Relaxed structures from a DFT study of the etch step *Hf + *OH + HBr(g) → *Hf-Br + H2O(g) (HBr turning OH into H2O) on hydroxylated monoclinic HfO2(-111), with 2.3 terminal OH and 2.3 bridging OH per nm²

They can include metastable forms and reference structures, such as a clean host or a free molecule. Learned potentials proposed many of the starting structures, and made any amorphous part.

A slab (BrH13Hf36O78), relaxed in r2SCAN+rVV10 with the first 45 atoms held:
128
Lattice="11.8704 0 0 -4.9449 11.0328 0 0 0 27.5" pbc="T T F"
H 5.751 0.775 6.004
H 0.148 4.439 6
H 6.411 8.122 6.001
O 6.536 0.742 6.556
O 0.933 4.409 6.553
O 7.196 8.091 6.554
H 7.313 2.317 6.789
H 1.708 5.995 6.787
H -3.897 9.674 6.787
O 7.827 3.063 7.194
O 2.221 6.74 7.193
O -3.384 10.418 7.194
O 10.59 0.437 7.717
O 4.985 4.115 7.717
O -0.62 7.793 7.717
O 4.18 0.523 7.891
O -1.425 4.201 7.891
O 4.84 7.878 7.891
O 1.743 1.992 8.309
Hf 9.5 2.307 8.263
O 8.008 5.67 8.308
Hf 3.895 5.984 8.263
O 2.403 9.348 8.307
Hf -1.71 9.662 8.263
Hf 6.26 0.164 8.485
O 8.253 0.694 8.528
Hf 3.756 2.563 8.468
Hf 0.655 3.841 8.484
O 2.648 4.372 8.528
Hf -1.849 6.241 8.467
Hf 6.92 7.519 8.484
O -2.957 8.05 8.527
Hf 4.416 9.918 8.467
Hf 0.508 0.409 8.787
Hf 6.774 4.087 8.787
Hf 1.168 7.764 8.787
O 5.817 2.115 9.188
O 0.213 5.793 9.187
O 6.478 9.47 9.187
O -0.555 2.245 9.378
O 5.71 5.923 9.378
O 0.105 9.6 9.378
O 8.502 3.201 9.728
O 2.897 6.879 9.728
O -2.708 10.556 9.728
O 3.7 2.768 10.434
O -1.904 6.454 10.439
O 4.361 10.122 10.435
O 6.613 0.149 10.785
O 1.004 3.831 10.787
O 7.279 7.503 10.792
O 0.203 0.298 10.939
O 6.471 3.975 10.94
O 0.864 7.655 10.94
Hf 5.492 1.978 11.297
Hf -0.122 5.662 11.308
Hf 6.153 9.33 11.297
Hf -0.269 2.282 11.544
Hf 6.003 5.955 11.548
Hf 0.391 9.633 11.542
O 4.22 0.417 11.614
O -1.385 4.091 11.614
O 4.889 7.766 11.614
O 9.625 1.68 11.677
O 4.024 5.357 11.676
Hf 2.911 7.165 11.746
O -1.582 9.041 11.695
Hf -2.704 10.855 11.747
Hf 8.51 3.493 11.756
Hf 8.363 0.121 11.984
Hf 2.753 3.797 11.982
Hf -2.841 7.468 12.006
O 1.761 1.804 12.346
O 2.44 9.144 12.344
O 8.035 5.468 12.36
O 7.234 1.946 12.51
O 1.634 5.629 12.502
O -3.972 9.305 12.511
O 4.551 3.003 12.852
O -1.064 6.67 12.874
O 5.209 10.359 12.851
O -0.287 2.546 13.578
O 5.987 6.21 13.581
O 0.422 9.937 13.566
O 8.798 3.516 13.924
O 3.217 7.207 13.912
O -2.426 10.914 13.907
O 2.421 3.664 14.076
O -3.191 7.323 14.103
O 3.084 11.009 14.084
Hf 1.456 1.698 14.509
Hf 7.736 5.352 14.518
Hf 2.151 9.024 14.474
O 5.597 1.385 14.76
Hf 7.587 1.915 14.818
Hf 4.493 3.218 14.814
O -0.011 5.074 14.766
Hf 1.983 5.604 14.796
O 6.249 8.75 14.757
Hf -3.626 9.288 14.798
Hf 5.15 10.568 14.816
Hf -1.119 6.891 14.865
O 0.913 7.46 14.922
O 0.235 0.1 15.004
Hf -1.266 3.473 15.048
O 6.509 3.761 15.026
Hf 5.012 7.141 15.044
Hf -0.631 10.845 14.987
O -1.548 8.961 15.298
O 9.657 1.567 15.418
O 4.063 5.246 15.397
O 3.256 1.677 15.564
O -2.353 5.319 15.583
O 3.909 9.019 15.579
O 0.413 2.716 16.102
O 6.686 6.389 16.105
O 0.994 9.99 16.16
H 0.932 3.466 16.502
H 7.212 7.134 16.502
H 1.522 10.733 16.572
O 7.293 1.235 16.723
O 1.72 4.991 16.713
O -3.852 8.676 16.718
H 0.369 8.815 17.128
H 8.074 1.204 17.282
H 2.496 4.968 17.279
H -3.061 8.603 17.263
Br -0.304 7.687 17.863

A slab (BrH13Hf36O78), relaxed in r2SCAN+rVV10 with the first 45 atoms held:
128
Lattice="11.8704 0 0 -4.9449 11.0328 0 0 0 27.5" pbc="T T F"
H 5.751 0.775 6.004
H 0.148 4.439 6
H 6.411 8.122 6.001
O 6.536 0.742 6.556
O 0.933 4.409 6.553
O 7.196 8.091 6.554
H 7.313 2.317 6.789
H 1.708 5.995 6.787
H -3.897 9.674 6.787
O 7.827 3.063 7.194
O 2.221 6.74 7.193
O -3.384 10.418 7.194
O 10.59 0.437 7.717
O 4.985 4.115 7.717
O -0.62 7.793 7.717
O 4.18 0.523 7.891
O -1.425 4.201 7.891
O 4.84 7.878 7.891
O 1.743 1.992 8.309
Hf 9.5 2.307 8.263
O 8.008 5.67 8.308
Hf 3.895 5.984 8.263
O 2.403 9.348 8.307
Hf -1.71 9.662 8.263
Hf 6.26 0.164 8.485
O 8.253 0.694 8.528
Hf 3.756 2.563 8.468
Hf 0.655 3.841 8.484
O 2.648 4.372 8.528
Hf -1.849 6.241 8.467
Hf 6.92 7.519 8.484
O -2.957 8.05 8.527
Hf 4.416 9.918 8.467
Hf 0.508 0.409 8.787
Hf 6.774 4.087 8.787
Hf 1.168 7.764 8.787
O 5.817 2.115 9.188
O 0.213 5.793 9.187
O 6.478 9.47 9.187
O -0.555 2.245 9.378
O 5.71 5.923 9.378
O 0.105 9.6 9.378
O 8.502 3.201 9.728
O 2.897 6.879 9.728
O -2.708 10.556 9.728
O 3.698 2.768 10.434
O -1.905 6.449 10.438
O 4.361 10.122 10.434
O 6.613 0.147 10.783
O 1.006 3.829 10.789
O 7.278 7.504 10.792
O 0.206 0.299 10.94
O 6.47 3.978 10.939
O 0.865 7.655 10.94
Hf 5.49 1.976 11.295
Hf -0.12 5.66 11.306
Hf 6.154 9.331 11.296
Hf -0.268 2.278 11.546
Hf 5.999 5.957 11.544
Hf 0.393 9.632 11.546
O 4.223 0.414 11.613
O -1.383 4.09 11.617
O 4.885 7.769 11.611
O 9.627 1.679 11.677
O 4.02 5.36 11.678
O -1.583 9.036 11.685
Hf 8.51 3.492 11.752
Hf 2.907 7.174 11.75
Hf -2.699 10.851 11.751
Hf 8.361 0.118 11.984
Hf 2.755 3.797 11.984
Hf -2.841 7.469 12.001
O 1.77 1.796 12.355
O 8.034 5.47 12.358
O 2.432 9.15 12.354
O 7.233 1.946 12.499
O 1.632 5.63 12.507
O -3.972 9.306 12.51
O 4.548 3.006 12.847
O 5.211 10.358 12.849
O -1.058 6.672 12.871
O -0.276 2.543 13.578
O 5.984 6.223 13.575
O 0.388 9.906 13.574
O 8.798 3.507 13.912
O 3.208 7.205 13.918
O -2.407 10.889 13.92
O 2.424 3.662 14.086
O -3.181 7.336 14.101
O 3.089 11.017 14.083
Hf 1.472 1.685 14.51
Hf 7.73 5.351 14.503
Hf 2.132 9.04 14.508
O 5.596 1.396 14.744
Hf 7.59 1.925 14.805
Hf 4.494 3.212 14.809
O -0.005 5.071 14.775
Hf 1.989 5.612 14.791
O 6.259 8.751 14.756
Hf -3.618 9.289 14.799
Hf 5.155 10.569 14.812
Hf -1.115 6.886 14.861
O 0.242 0.102 15
Hf -1.265 3.467 15.037
O 6.505 3.772 15.004
Hf 5.008 7.149 15.038
O 0.908 7.456 14.97
Hf -0.598 10.826 15.035
O 9.666 1.568 15.412
O 4.061 5.247 15.402
O -1.549 8.94 15.4
O -2.366 5.309 15.55
O 3.262 1.667 15.576
O 3.923 9.021 15.574
O 0.42 2.715 16.106
O 6.685 6.389 16.103
O 1.078 10.068 16.098
H 0.931 3.455 16.512
H 7.204 7.132 16.503
H 1.594 10.814 16.503
O 7.307 1.338 16.734
O 1.729 5.083 16.749
O -3.886 8.716 16.741
H 8.097 1.298 17.278
H 2.544 5.032 17.256
H -3.074 8.743 17.253
Br -0.515 6.578 17.912
H -1.799 7.022 18.352

A slab (BrH13Hf36O78), relaxed in r2SCAN+rVV10 with the first 45 atoms held:
128
Lattice="11.8704 0 0 -4.9449 11.0328 0 0 0 27.5" pbc="T T F"
H 5.751 0.775 6.004
H 0.148 4.439 6
H 6.411 8.122 6.001
O 6.536 0.742 6.556
O 0.933 4.409 6.553
O 7.196 8.091 6.554
H 7.313 2.317 6.789
H 1.708 5.995 6.787
H -3.897 9.674 6.787
O 7.827 3.063 7.194
O 2.221 6.74 7.193
O -3.384 10.418 7.194
O 10.59 0.437 7.717
O 4.985 4.115 7.717
O -0.62 7.793 7.717
O 4.18 0.523 7.891
O -1.425 4.201 7.891
O 4.84 7.878 7.891
O 1.743 1.992 8.309
Hf 9.5 2.307 8.263
O 8.008 5.67 8.308
Hf 3.895 5.984 8.263
O 2.403 9.348 8.307
Hf -1.71 9.662 8.263
Hf 6.26 0.164 8.485
O 8.253 0.694 8.528
Hf 3.756 2.563 8.468
Hf 0.655 3.841 8.484
O 2.648 4.372 8.528
Hf -1.849 6.241 8.467
Hf 6.92 7.519 8.484
O -2.957 8.05 8.527
Hf 4.416 9.918 8.467
Hf 0.508 0.409 8.787
Hf 6.774 4.087 8.787
Hf 1.168 7.764 8.787
O 5.817 2.115 9.188
O 0.213 5.793 9.187
O 6.478 9.47 9.187
O -0.555 2.245 9.378
O 5.71 5.923 9.378
O 0.105 9.6 9.378
O 8.502 3.201 9.728
O 2.897 6.879 9.728
O -2.708 10.556 9.728
O 3.705 2.782 10.437
O -1.906 6.469 10.441
O 4.364 10.116 10.431
O 6.616 0.162 10.785
O 1.005 3.828 10.797
O 7.29 7.504 10.797
O 0.202 0.297 10.941
O 6.475 3.973 10.946
O 0.862 7.661 10.94
Hf 5.479 1.982 11.293
Hf -0.132 5.679 11.33
Hf 6.169 9.318 11.292
Hf -0.269 2.285 11.545
Hf 6.009 5.963 11.548
Hf 0.389 9.638 11.543
O 4.212 0.42 11.588
O -1.389 4.086 11.591
O 4.89 7.765 11.598
O 9.614 1.674 11.676
Hf 8.519 3.503 11.741
O 4.035 5.352 11.689
Hf 2.911 7.162 11.744
O -1.575 9.048 11.717
Hf -2.709 10.853 11.748
Hf 8.367 0.102 11.965
Hf 2.748 3.803 11.994
Hf -2.818 7.462 12.044
O 1.759 1.808 12.343
O 2.438 9.144 12.335
O 8.04 5.472 12.358
O 7.224 1.944 12.542
O 1.642 5.634 12.491
O -3.971 9.304 12.521
O 5.205 10.338 12.84
O 4.546 2.971 12.873
O -1.082 6.644 12.895
O -0.3 2.544 13.581
O 6.009 6.25 13.576
O 0.458 10.021 13.556
O 8.816 3.505 13.877
O 3.236 7.229 13.912
O -2.432 10.936 13.906
O 2.406 3.663 14.093
O 3.095 11.012 14.077
O -3.199 7.325 14.163
Hf 1.462 1.706 14.495
Hf 7.748 5.351 14.5
Hf 2.15 9.026 14.464
Hf 7.605 1.941 14.697
Hf 4.495 3.22 14.832
O -0.004 5.066 14.79
Hf 1.996 5.621 14.818
O 6.246 8.759 14.791
Hf -3.613 9.313 14.818
Hf 5.154 10.563 14.795
O 5.642 1.388 14.884
O 0.915 7.472 14.855
O 0.211 0.126 14.972
O 6.539 3.749 15.018
Hf -1.125 6.897 14.986
Hf 5.01 7.14 15.044
Hf -0.638 10.842 14.994
Hf -1.261 3.495 15.055
O -1.529 8.977 15.233
O 4.112 5.221 15.312
O 9.592 1.582 15.456
O 3.257 1.675 15.558
O 9.488 5.251 15.557
O 3.905 9.037 15.588
O 0.417 2.711 16.121
O 6.691 6.366 16.118
O 0.984 9.976 16.168
H 0.95 3.402 16.561
H 7.249 7.021 16.574
H 0.685 9.247 16.747
H 6.812 0.317 16.787
O 7.349 1.152 16.811
O 1.887 5.298 16.763
O -3.731 9.029 16.781
H 8.2 0.957 17.219
H 1.132 5.665 17.256
H 7.45 9.303 17.386
Br -0.677 7.087 17.652

A slab (BrH11Hf36O77), relaxed in r2SCAN+rVV10 with the first 45 atoms held:
125
Lattice="11.8704 0 0 -4.9449 11.0328 0 0 0 27.5" pbc="T T F"
H 5.75 0.78 6
H 0.15 4.44 6
H 6.41 8.12 6
O 6.54 0.74 6.56
O 0.93 4.41 6.55
O 7.2 8.09 6.55
H 7.31 2.32 6.79
H 1.71 6 6.79
H -3.9 9.67 6.79
O 7.83 3.06 7.19
O 2.22 6.74 7.19
O -3.38 10.42 7.19
O 10.59 0.44 7.72
O 4.99 4.11 7.72
O -0.62 7.79 7.72
O 4.18 0.52 7.89
O -1.43 4.2 7.89
O 4.84 7.88 7.89
O 1.74 1.99 8.31
Hf 9.5 2.31 8.26
O 8.01 5.67 8.31
Hf 3.9 5.98 8.26
O 2.4 9.35 8.31
Hf -1.71 9.66 8.26
Hf 6.26 0.16 8.48
O 8.25 0.69 8.53
Hf 3.76 2.56 8.47
Hf 0.65 3.84 8.48
O 2.65 4.37 8.53
Hf -1.85 6.24 8.47
Hf 6.92 7.52 8.48
O -2.96 8.05 8.53
Hf 4.42 9.92 8.47
Hf 0.51 0.41 8.79
Hf 6.77 4.09 8.79
Hf 1.17 7.76 8.79
O 5.82 2.12 9.19
O 0.21 5.79 9.19
O 6.48 9.47 9.19
O -0.56 2.25 9.38
O 5.71 5.92 9.38
O 0.1 9.6 9.38
O 8.5 3.2 9.73
O 2.9 6.88 9.73
O -2.71 10.56 9.73
O 3.7 2.767 10.434
O -1.907 6.45 10.438
O 4.363 10.12 10.438
O 6.613 0.144 10.789
O 1.007 3.828 10.785
O 7.276 7.509 10.797
O 0.204 0.297 10.943
O 6.471 3.979 10.942
O 0.863 7.654 10.94
Hf 5.493 1.977 11.297
Hf -0.115 5.654 11.3
Hf 6.15 9.332 11.301
Hf -0.268 2.279 11.547
O 4.223 0.414 11.609
O -1.384 4.09 11.608
Hf 5.999 5.956 11.554
O 4.886 7.767 11.617
Hf 0.391 9.632 11.55
O 9.628 1.676 11.685
O 4.024 5.36 11.682
O -1.589 9.037 11.686
Hf -2.695 10.858 11.749
Hf 8.512 3.49 11.753
Hf 2.906 7.172 11.755
Hf 8.359 0.114 11.99
Hf 2.755 3.799 11.984
Hf -2.848 7.469 11.997
O 1.771 1.8 12.349
O 8.037 5.468 12.358
O 2.429 9.146 12.357
O 7.238 1.947 12.502
O 1.63 5.631 12.502
O -3.97 9.311 12.53
O 4.549 3.004 12.845
O -1.066 6.675 12.856
O 5.203 10.34 12.855
O -0.272 2.562 13.571
O 5.993 6.221 13.585
O 0.389 9.908 13.578
O 8.807 3.518 13.922
O 3.202 7.201 13.925
O -2.398 10.896 13.914
O 2.427 3.665 14.079
O -3.201 7.333 14.105
O 3.087 11.01 14.087
Hf 1.476 1.698 14.506
Hf 7.742 5.345 14.51
Hf 2.13 9.035 14.514
O 5.598 1.389 14.74
Hf 7.593 1.92 14.81
Hf 4.497 3.213 14.809
O -0.009 5.069 14.751
Hf 1.985 5.605 14.813
Hf -1.117 6.886 14.821
O 6.285 8.741 14.782
Hf -3.601 9.312 14.761
Hf 5.158 10.564 14.819
O 0.238 0.107 14.916
Hf -1.256 3.467 15.043
O 6.509 3.763 14.991
Hf 5.007 7.147 15.044
O 0.9 7.451 15
Hf -0.595 10.828 15.049
O -1.559 8.913 15.327
O 9.672 1.56 15.4
O 4.06 5.246 15.4
O 3.268 1.669 15.566
O -2.347 5.33 15.575
O 3.929 9.01 15.569
O 0.422 2.707 16.096
O 6.658 6.324 16.112
O 1.077 10.063 16.101
H 0.936 3.45 16.511
H 1.59 10.807 16.515
O 7.307 1.333 16.731
O 1.704 5.007 16.732
H 7.155 6.948 16.675
H 8.078 1.299 17.303
H 2.477 4.976 17.3
Br -3.879 9.081 17.402

A slab (BrH11Hf36O77), relaxed in r2SCAN+rVV10 with the first 45 atoms held:
125
Lattice="11.8704 0 0 -4.9449 11.0328 0 0 0 27.5" pbc="T T F"
H 5.751 0.775 6.004
H 0.148 4.439 6
H 6.411 8.122 6.001
O 6.536 0.742 6.556
O 0.933 4.409 6.553
O 7.196 8.091 6.554
H 7.313 2.317 6.789
H 1.708 5.995 6.787
H -3.897 9.674 6.787
O 7.827 3.063 7.194
O 2.221 6.74 7.193
O -3.384 10.418 7.194
O 10.59 0.437 7.717
O 4.985 4.115 7.717
O -0.62 7.793 7.717
O 4.18 0.523 7.891
O -1.425 4.201 7.891
O 4.84 7.878 7.891
O 1.743 1.992 8.309
Hf 9.5 2.307 8.263
O 8.008 5.67 8.308
Hf 3.895 5.984 8.263
O 2.403 9.348 8.307
Hf -1.71 9.662 8.263
Hf 6.26 0.164 8.485
O 8.253 0.694 8.528
Hf 3.756 2.563 8.468
Hf 0.655 3.841 8.484
O 2.648 4.372 8.528
Hf -1.849 6.241 8.467
Hf 6.92 7.519 8.484
O -2.957 8.05 8.527
Hf 4.416 9.918 8.467
Hf 0.508 0.409 8.787
Hf 6.774 4.087 8.787
Hf 1.168 7.764 8.787
O 5.817 2.115 9.188
O 0.213 5.793 9.187
O 6.478 9.47 9.187
O -0.555 2.245 9.378
O 5.71 5.923 9.378
O 0.105 9.6 9.378
O 8.502 3.201 9.728
O 2.897 6.879 9.728
O -2.708 10.556 9.728
O 3.702 2.752 10.433
O -1.905 6.438 10.44
O 4.357 10.127 10.429
O 6.613 0.153 10.783
O 1.007 3.845 10.804
O 7.276 7.494 10.794
O 0.199 0.305 10.945
O 6.467 3.977 10.939
O 0.864 7.645 10.939
Hf 5.504 1.97 11.297
Hf -0.13 5.657 11.287
Hf 6.158 9.341 11.291
Hf 0.39 9.632 11.545
O 4.228 0.409 11.62
Hf -0.273 2.292 11.608
O -1.388 4.095 11.611
Hf 5.991 5.948 11.555
O 4.888 7.767 11.589
O 9.634 1.689 11.708
O 3.999 5.359 11.671
Hf 2.924 7.203 11.727
O -1.582 9.021 11.675
Hf -2.701 10.844 11.75
Hf 8.515 3.497 11.769
Hf 8.361 0.123 11.984
Hf 2.769 3.766 11.964
Hf -2.853 7.472 11.993
O 1.773 1.786 12.337
O 2.423 9.16 12.328
O 8.017 5.47 12.368
O 7.245 1.958 12.499
O 1.625 5.637 12.542
O -3.975 9.308 12.489
O 4.556 3.002 12.842
O 5.195 10.344 12.832
O -1.033 6.646 12.879
O -0.234 2.63 13.636
O 5.924 6.168 13.595
O 0.366 9.86 13.575
O 3.22 7.233 13.864
O -2.405 10.863 13.914
O 8.801 3.544 13.981
O 2.439 3.649 14.058
O -3.195 7.356 14.059
O 3.047 10.993 14.065
Hf 1.461 1.661 14.493
Hf 7.72 5.358 14.516
Hf 2.138 9.058 14.502
Hf 1.989 5.632 14.601
O 5.587 1.386 14.7
O 6.246 8.711 14.721
Hf 7.604 1.924 14.814
Hf 4.486 3.188 14.811
Hf -1.097 6.922 14.838
Hf -3.63 9.266 14.809
Hf 5.143 10.558 14.795
O 0.239 0.06 14.975
O 6.47 3.776 15.012
O 0.951 7.448 15.012
Hf -0.596 10.824 15.033
O 0.087 5.101 15.065
Hf 4.988 7.153 15.062
O 9.678 1.5 15.247
Hf -1.294 3.5 15.245
O -1.548 8.916 15.421
O 3.852 5.283 15.485
O -2.341 5.43 15.488
O 3.271 1.644 15.562
O 3.916 9.004 15.576
O 0.517 2.621 16.08
O 6.65 6.38 16.104
O 1.083 10.075 16.089
H 7.166 7.118 16.525
H 1.605 10.81 16.511
O 7.31 1.321 16.707
O 7.942 8.678 16.728
H 0.454 2.33 16.994
H 8.018 1.493 17.342
H -3.165 8.634 17.309
Br 9.885 3.37 17.8
